Relaxed crystal structures

FeNi3 (P63/mmc), relaxed in r2SCAN:
{"group": "P6_3/mmc", "cell": {"a": 4.977, "c": 4.04}, "sites": [["Fe", "2c", "1/3", "2/3", 0.25], ["Ni", "6h", 0.8352, 0.6704, 0.25]]}

FeNi3 (I4/mmm), relaxed in r2SCAN:
{"group": "I4/mmm", "cell": {"a": 3.515, "c": 7.024}, "sites": [["Fe", "2a", 0, 0, 0], ["Ni", "2b", 0, 0, 0.5], ["Ni", "4d", 0, 0.5, 0.25]]}

FeNi3 (P4/mmm), relaxed in r2SCAN:
{"group": "P4/mmm", "cell": {"a": 2.48, "c": 7.052}, "sites": [["Fe", "1a", 0, 0, 0], ["Ni", "1b", 0, 0, 0.5], ["Ni", "2h", 0.5, 0.5, 0.2544]]}

FeNi3 (C2/m), relaxed in r2SCAN:
{"group": "C2/m", "cell": {"a": 8.588, "b": 4.975, "c": 7.492, "beta": 125.51}, "sites": [["Fe", "2a", 0, 0, 0], ["Fe", "4i", 0.5032, 0, 0.329], ["Ni", "2b", 0, 0.5, 0], ["Ni", "4e", 0.25, 0.25, 0], ["Ni", "4i", 0.0001, 0, 0.3295], ["Ni", "8j", 0.2545, 0.2507, 0.3344]]}

FeNi3 (Cmmm), relaxed in r2SCAN:
{"group": "Cmmm", "cell": {"a": 4.948, "b": 7.051, "c": 2.491}, "sites": [["Fe", "2a", 0, 0, 0], ["Ni", "2b", 0.5, 0, 0], ["Ni", "4f", 0.25, 0.25, 0.5]]}

FeNi3 (Pmmn), relaxed in r2SCAN:
{"group": "Pmmn", "origin": 2, "cell": {"a": 4.986, "b": 4.033, "c": 4.31}, "sites": [["Fe", "2a", 0.25, 0.25, 0.6676], ["Ni", "2b", 0.25, 0.75, 0.3268], ["Ni", "4f", 0.0033, 0.25, 0.168]]}

FeNi3 (Cmmm), relaxed in r2SCAN:
{"group": "Cmmm", "cell": {"a": 4.964, "b": 7.009, "c": 7.494}, "sites": [["Fe", "2a", 0, 0, 0], ["Fe", "4l", 0, 0.5, 0.3253], ["Ni", "2b", 0.5, 0, 0], ["Ni", "4k", 0, 0, 0.3338], ["Ni", "8m", 0.25, 0.25, 0.1665], ["Ni", "4f", 0.25, 0.25, 0.5]]}
